Relaxed structures from a DFT study of a neutral Sn atom on Si's site in H-covered Si(001)-2×1, strained by −3.0% in its plane

They can include metastable forms, forms that only their symmetry keeps from distorting, and reference structures, such as a clean host or a free molecule. Many lattices were held, and may come from another functional. Learned potentials proposed many of the starting structures, and made any amorphous part.

A slab (48 H, 223 Si and 1 Sn atoms), relaxed in r2SCAN+rVV10 with the first 64 atoms held:
272
Lattice="14.9135 0 0 0 14.9135 0 0 0 32.5" pbc="T T F"
H 1.111 1.864 6
H 2.618 1.864 6
H 4.839 1.864 6
H 6.346 1.864 6
H 8.568 1.864 6
H 10.074 1.864 6
H 12.296 1.864 6
H 13.803 1.864 6
H 1.111 5.593 6
H 2.618 5.593 6
H 4.839 5.593 6
H 6.346 5.593 6
H 8.568 5.593 6
H 10.074 5.593 6
H 12.296 5.593 6
H 13.803 5.593 6
H 1.111 9.321 6
H 2.618 9.321 6
H 4.839 9.321 6
H 6.346 9.321 6
H 8.568 9.321 6
H 10.074 9.321 6
H 12.296 9.321 6
H 13.803 9.321 6
H 1.111 13.049 6
H 2.618 13.049 6
H 4.839 13.049 6
H 6.346 13.049 6
H 8.568 13.049 6
H 10.074 13.049 6
H 12.296 13.049 6
H 13.803 13.049 6
Si 0 1.864 6.993
Si 3.728 1.864 6.993
Si 7.457 1.864 6.993
Si 11.185 1.864 6.993
Si 0 5.593 6.993
Si 3.728 5.593 6.993
Si 7.457 5.593 6.993
Si 11.185 5.593 6.993
Si 0 9.321 6.993
Si 3.728 9.321 6.993
Si 7.457 9.321 6.993
Si 11.185 9.321 6.993
Si 0 13.049 6.993
Si 3.728 13.049 6.993
Si 7.457 13.049 6.993
Si 11.185 13.049 6.993
Si 0 0 8.38
Si 3.728 0 8.38
Si 7.457 0 8.38
Si 11.185 0 8.38
Si 0 3.728 8.38
Si 3.728 3.728 8.38
Si 7.457 3.728 8.38
Si 11.185 3.728 8.38
Si 0 7.457 8.38
Si 3.728 7.457 8.38
Si 7.457 7.457 8.38
Si 11.185 7.457 8.38
Si 0 11.185 8.38
Si 3.728 11.185 8.38
Si 7.457 11.185 8.38
Si 11.185 11.185 8.38
Si 5.592 -0.001 9.769
Si 9.321 -0.001 9.763
Si 1.864 3.729 9.763
Si 5.592 3.728 9.77
Si 9.321 3.727 9.764
Si 13.05 3.728 9.77
Si 1.864 7.458 9.763
Si 5.591 7.458 9.77
Si 9.322 7.457 9.763
Si 13.049 7.457 9.769
Si 1.862 11.191 9.76
Si 5.593 11.187 9.77
Si 9.321 11.187 9.763
Si 13.051 11.19 9.767
Si 1.863 14.909 9.76
Si 13.05 14.909 9.767
Si 1.857 1.859 11.139
Si 9.321 1.862 11.148
Si 1.863 5.593 11.147
Si 9.323 5.592 11.147
Si 1.857 9.328 11.139
Si 9.321 9.323 11.147
Si 5.592 1.862 11.159
Si 13.056 1.857 11.152
Si 5.59 5.593 11.159
Si 13.05 5.592 11.159
Si 5.591 9.323 11.159
Si 13.056 9.327 11.151
Si 5.592 13.05 11.163
Si 9.321 13.049 11.151
Si 13.048 13.049 11.163
Si 1.866 13.05 11.151
Si 0.007 1.861 12.542
Si 3.711 1.851 12.526
Si 7.463 1.863 12.543
Si 11.188 1.851 12.528
Si 0.007 5.593 12.544
Si 3.72 5.594 12.541
Si 7.463 5.593 12.538
Si 11.18 5.593 12.541
Si 0.007 9.321 12.542
Si 3.71 9.335 12.527
Si 7.463 9.321 12.541
Si 11.188 9.335 12.527
Si 0.007 13.049 12.544
Si 7.463 13.05 12.545
Si 11.177 13.05 12.547
Si 3.723 13.05 12.548
Si 0.012 -0.001 13.934
Si 3.717 0.001 13.935
Si 7.468 0 13.935
Si 11.174 0.001 13.935
Si 0.011 3.726 13.931
Si 3.698 3.711 13.907
Si 7.467 3.73 13.928
Si 11.189 3.711 13.908
Si 0.012 7.458 13.932
Si 3.699 7.476 13.907
Si 7.467 7.455 13.928
Si 11.19 7.475 13.908
Si 0.009 11.185 13.932
Si 3.714 11.185 13.935
Si 7.465 11.184 13.933
Si 11.17 11.185 13.935
Si 5.593 0.001 15.304
Si 9.32 0.001 15.348
Si 13.051 -0.001 15.301
Si 1.863 3.727 15.343
Si 5.568 3.701 15.264
Si 9.342 3.704 15.31
Si 13.05 3.727 15.298
Si 1.864 7.457 15.344
Si 5.569 7.483 15.265
Si 9.342 7.483 15.31
Si 13.05 7.458 15.299
Si 1.861 11.185 15.346
Si 5.591 11.183 15.302
Si 9.316 11.183 15.347
Si 13.047 11.186 15.299
Si 1.865 14.912 15.347
Si 5.454 5.591 16.571
Si 9.456 5.593 16.636
Si 1.864 1.864 16.743
Si 5.59 1.865 16.686
Si 9.318 1.866 16.747
Si 13.05 1.864 16.68
Si 1.849 5.591 16.744
Si 13.07 5.592 16.68
Si 1.863 9.32 16.744
Si 5.589 9.319 16.686
Si 9.318 9.319 16.748
Si 13.049 9.322 16.68
Si 1.864 13.048 16.746
Si 5.591 13.048 16.683
Si 9.319 13.048 16.744
Si 13.049 13.048 16.682
Si 7.421 1.831 18.11
Si 3.757 1.862 18.104
Si 11.217 1.861 18.099
Si 14.881 1.865 18.1
Si 3.731 5.592 18.102
Sn 7.423 5.592 18.106
Si 11.25 5.591 18.098
Si 14.884 5.593 18.105
Si 3.757 9.322 18.105
Si 11.216 9.322 18.099
Si 14.88 9.322 18.101
Si 7.421 9.354 18.109
Si 3.76 13.048 18.105
Si 7.424 13.048 18.104
Si 11.215 13.048 18.101
Si 14.881 13.048 18.102
Si 3.774 -0.001 19.495
Si 14.867 0.001 19.49
Si 3.78 3.725 19.492
Si 11.228 3.725 19.486
Si 14.869 3.726 19.492
Si 3.778 7.458 19.493
Si 11.227 7.458 19.487
Si 14.867 7.459 19.492
Si 3.774 11.185 19.497
Si 7.407 11.203 19.5
Si 11.228 11.184 19.49
Si 14.866 11.184 19.491
Si 7.407 14.894 19.498
Si 11.229 14.912 19.49
Si 7.406 3.589 19.607
Si 7.405 7.595 19.607
Si 1.862 0.001 20.792
Si 9.322 -0.001 20.794
Si 1.867 3.727 20.791
Si 9.345 3.703 20.828
Si 1.865 7.46 20.792
Si 9.344 7.481 20.828
Si 1.862 11.186 20.793
Si 9.321 11.183 20.796
Si 13.047 0.001 20.964
Si 5.565 3.702 21.014
Si 13.046 3.727 20.963
Si 5.564 7.482 21.014
Si 13.045 7.459 20.965
Si 5.588 11.186 20.979
Si 13.046 11.183 20.964
Si 5.588 14.912 20.977
Si 1.863 5.593 22.147
Si 9.318 13.048 22.15
Si 9.344 1.845 22.181
Si 1.866 1.863 22.152
Si 9.315 5.592 22.152
Si 1.866 9.324 22.154
Si 9.343 9.338 22.184
Si 1.857 13.051 22.15
Si 5.575 1.844 22.426
Si 13.047 1.863 22.385
Si 5.591 5.592 22.4
Si 13.045 5.592 22.379
Si 5.575 9.34 22.427
Si 13.046 9.322 22.388
Si 5.583 13.049 22.399
Si 13.041 13.049 22.379
Si 0.091 1.864 23.657
Si 3.618 1.853 23.689
Si 7.554 1.857 23.674
Si 11.108 1.852 23.691
Si 0.088 5.594 23.655
Si 3.628 5.593 23.666
Si 7.551 5.591 23.672
Si 11.09 5.593 23.658
Si 0.09 9.321 23.659
Si 3.618 9.336 23.69
Si 7.553 9.325 23.676
Si 11.107 9.334 23.694
Si 0.08 13.05 23.656
Si 3.62 13.05 23.671
Si 7.549 13.048 23.666
Si 11.088 13.048 23.66
Si 0.657 3.73 24.922
Si 3.048 3.731 24.933
Si 8.13 3.725 24.932
Si 10.523 3.73 24.929
Si 0.657 7.456 24.925
Si 3.049 7.456 24.933
Si 8.129 7.457 24.934
Si 10.522 7.455 24.932
Si 0.644 11.189 24.927
Si 3.033 11.197 24.947
Si 8.13 11.19 24.938
Si 10.523 11.198 24.948
Si 0.645 14.911 24.927
Si 3.034 14.904 24.945
Si 8.132 14.907 24.937
Si 10.525 14.901 24.945
H 0.069 3.732 26.294
H 3.624 3.739 26.309
H 7.554 3.728 26.308
H 11.1 3.746 26.304
H 3.625 7.448 26.309
H 11.101 7.438 26.307
H 0.069 7.453 26.295
H 7.553 7.454 26.309
H 0.048 11.188 26.295
H 3.611 11.205 26.322
H 7.546 11.198 26.311
H 11.101 11.227 26.323
H 0.048 14.911 26.294
H 3.611 14.895 26.32
H 7.548 14.898 26.31
H 11.103 14.872 26.32

A slab (48 H, 223 Si and 1 Sn atoms), relaxed in r2SCAN+rVV10 with the first 64 atoms held:
272
Lattice="14.9135 0 0 0 14.9135 0 0 0 32.5" pbc="T T F"
H 1.111 1.864 6
H 2.618 1.864 6
H 4.839 1.864 6
H 6.346 1.864 6
H 8.568 1.864 6
H 10.074 1.864 6
H 12.296 1.864 6
H 13.803 1.864 6
H 1.111 5.593 6
H 2.618 5.593 6
H 4.839 5.593 6
H 6.346 5.593 6
H 8.568 5.593 6
H 10.074 5.593 6
H 12.296 5.593 6
H 13.803 5.593 6
H 1.111 9.321 6
H 2.618 9.321 6
H 4.839 9.321 6
H 6.346 9.321 6
H 8.568 9.321 6
H 10.074 9.321 6
H 12.296 9.321 6
H 13.803 9.321 6
H 1.111 13.049 6
H 2.618 13.049 6
H 4.839 13.049 6
H 6.346 13.049 6
H 8.568 13.049 6
H 10.074 13.049 6
H 12.296 13.049 6
H 13.803 13.049 6
Si 0 1.864 6.993
Si 3.728 1.864 6.993
Si 7.457 1.864 6.993
Si 11.185 1.864 6.993
Si 0 5.593 6.993
Si 3.728 5.593 6.993
Si 7.457 5.593 6.993
Si 11.185 5.593 6.993
Si 0 9.321 6.993
Si 3.728 9.321 6.993
Si 7.457 9.321 6.993
Si 11.185 9.321 6.993
Si 0 13.049 6.993
Si 3.728 13.049 6.993
Si 7.457 13.049 6.993
Si 11.185 13.049 6.993
Si 0 0 8.38
Si 3.728 0 8.38
Si 7.457 0 8.38
Si 11.185 0 8.38
Si 0 3.728 8.38
Si 3.728 3.728 8.38
Si 7.457 3.728 8.38
Si 11.185 3.728 8.38
Si 0 7.457 8.38
Si 3.728 7.457 8.38
Si 7.457 7.457 8.38
Si 11.185 7.457 8.38
Si 0 11.185 8.38
Si 3.728 11.185 8.38
Si 7.457 11.185 8.38
Si 11.185 11.185 8.38
Si 1.865 0.001 9.766
Si 5.591 0 9.772
Si 9.322 0 9.766
Si 13.048 0 9.772
Si 1.865 3.73 9.767
Si 5.584 3.714 9.759
Si 9.329 3.713 9.753
Si 13.049 3.73 9.774
Si 1.865 7.457 9.767
Si 5.593 7.457 9.77
Si 9.321 7.456 9.764
Si 13.048 7.457 9.773
Si 1.865 11.185 9.767
Si 5.584 11.199 9.76
Si 9.329 11.2 9.753
Si 13.049 11.184 9.774
Si 5.569 5.574 11.137
Si 9.345 5.573 11.124
Si 5.57 9.34 11.137
Si 9.345 9.34 11.125
Si 1.864 1.865 11.153
Si 5.592 1.861 11.167
Si 9.321 1.861 11.156
Si 13.049 1.864 11.164
Si 1.865 5.594 11.156
Si 13.047 5.594 11.168
Si 1.865 9.321 11.156
Si 13.048 9.32 11.167
Si 13.049 13.05 11.164
Si 1.864 13.051 11.152
Si 5.592 13.053 11.167
Si 9.322 13.053 11.155
Si 7.464 5.461 12.448
Si 7.464 9.452 12.448
Si 0.006 1.863 12.548
Si 3.72 1.863 12.549
Si 11.179 1.864 12.55
Si 0.006 5.594 12.55
Si 0.006 9.319 12.55
Si 0.006 13.05 12.548
Si 3.72 13.051 12.549
Si 11.179 13.051 12.549
Si 7.463 1.845 12.552
Si 3.722 5.593 12.555
Si 11.177 5.593 12.556
Si 3.722 9.322 12.555
Si 11.177 9.322 12.555
Si 7.464 13.069 12.551
Si 0.01 0 13.939
Si 3.715 0.001 13.941
Si 7.467 0 13.946
Si 11.174 0.001 13.94
Si 0.009 3.728 13.937
Si 3.712 3.727 13.94
Si 7.467 3.697 13.938
Si 11.174 3.727 13.941
Si 0.011 7.457 13.941
Si 3.684 7.457 13.946
Si 11.205 7.457 13.948
Si 0.009 11.185 13.937
Si 3.712 11.188 13.94
Si 7.468 11.216 13.938
Si 11.173 11.188 13.94
Sn 7.473 7.456 13.954
Si 5.59 0 15.31
Si 13.049 0.001 15.308
Si 5.589 3.731 15.303
Si 13.05 3.729 15.307
Si 13.067 7.458 15.313
Si 5.589 11.183 15.303
Si 13.049 11.186 15.307
Si 1.862 0.001 15.352
Si 9.322 0 15.354
Si 1.86 3.728 15.351
Si 9.322 3.732 15.35
Si 1.845 7.457 15.357
Si 5.453 7.457 15.422
Si 1.859 11.186 15.351
Si 9.322 11.183 15.35
Si 9.463 7.457 15.473
Si 5.59 1.868 16.687
Si 9.322 1.867 16.75
Si 13.049 1.865 16.689
Si 5.566 5.566 16.727
Si 13.049 5.59 16.692
Si 5.567 9.349 16.726
Si 13.049 9.325 16.692
Si 1.862 13.049 16.75
Si 5.589 13.046 16.687
Si 13.048 13.05 16.688
Si 1.862 1.865 16.75
Si 1.861 5.589 16.753
Si 9.345 5.565 16.792
Si 1.861 9.325 16.754
Si 9.345 9.35 16.792
Si 9.321 13.048 16.75
Si 3.757 1.866 18.109
Si 7.423 1.867 18.106
Si 11.217 1.865 18.11
Si 14.88 1.865 18.109
Si 3.739 5.574 18.137
Si 7.423 5.593 18.115
Si 11.235 5.573 18.139
Si 14.88 5.589 18.112
Si 3.74 9.341 18.137
Si 7.423 9.321 18.115
Si 11.236 9.341 18.139
Si 14.88 9.325 18.112
Si 3.756 13.049 18.109
Si 7.423 13.047 18.106
Si 11.217 13.049 18.11
Si 14.879 13.048 18.109
Si 3.771 0 19.496
Si 7.407 0 19.493
Si 11.23 0 19.498
Si 14.864 0 19.497
Si 3.759 3.715 19.519
Si 7.407 3.727 19.5
Si 11.242 3.714 19.52
Si 14.864 3.726 19.503
Si 3.77 7.457 19.501
Si 7.407 7.457 19.502
Si 11.233 7.458 19.503
Si 14.864 7.457 19.497
Si 3.76 11.2 19.519
Si 7.407 11.187 19.5
Si 11.241 11.201 19.52
Si 14.864 11.188 19.503
Si 1.86 0 20.796
Si 9.316 -0.001 20.793
Si 1.851 3.721 20.812
Si 9.318 3.726 20.799
Si 1.859 7.458 20.799
Si 9.319 7.457 20.797
Si 1.852 11.194 20.812
Si 9.318 11.188 20.8
Si 5.59 0 20.971
Si 13.048 0 20.975
Si 5.589 3.726 20.976
Si 13.056 3.72 20.989
Si 5.588 7.457 20.975
Si 13.05 7.458 20.977
Si 5.59 11.188 20.977
Si 13.055 11.194 20.99
Si 1.852 1.857 22.164
Si 9.314 1.861 22.154
Si 1.857 5.594 22.156
Si 9.316 5.592 22.152
Si 1.857 9.322 22.156
Si 9.316 9.322 22.153
Si 1.852 13.058 22.165
Si 9.315 13.052 22.156
Si 5.588 1.862 22.392
Si 13.049 1.857 22.403
Si 5.588 5.592 22.392
Si 13.048 5.593 22.396
Si 5.587 9.322 22.393
Si 13.047 9.322 22.396
Si 5.588 13.052 22.393
Si 13.049 13.057 22.405
Si 0.089 1.857 23.682
Si 3.63 1.863 23.666
Si 7.545 1.862 23.667
Si 11.084 1.861 23.665
Si 0.09 5.594 23.671
Si 3.63 5.593 23.664
Si 7.546 5.594 23.665
Si 11.086 5.593 23.663
Si 0.09 9.321 23.672
Si 3.629 9.322 23.665
Si 7.546 9.321 23.665
Si 11.086 9.322 23.665
Si 0.089 13.058 23.684
Si 3.63 13.051 23.667
Si 7.545 13.052 23.668
Si 11.084 13.051 23.668
Si 3.064 0.001 24.936
Si 8.119 0.001 24.934
Si 10.51 0 24.932
Si 0.666 3.729 24.933
Si 3.058 3.729 24.929
Si 8.121 3.728 24.926
Si 10.512 3.728 24.925
Si 0.666 7.457 24.935
Si 3.058 7.457 24.929
Si 8.121 7.457 24.929
Si 10.512 7.457 24.928
Si 0.666 11.185 24.934
Si 3.057 11.186 24.93
Si 8.12 11.186 24.928
Si 10.511 11.185 24.93
Si 0.672 0.001 24.951
H 0.097 0.002 26.327
H 3.653 0.002 26.306
H 7.538 0 26.307
H 11.093 0.001 26.306
H 0.09 3.732 26.309
H 3.641 3.73 26.302
H 7.542 3.729 26.301
H 11.092 3.728 26.299
H 0.089 7.457 26.31
H 3.642 7.457 26.302
H 7.541 7.457 26.304
H 11.094 7.457 26.301
H 0.09 11.181 26.31
H 3.64 11.185 26.303
H 7.54 11.184 26.303
H 11.092 11.184 26.304
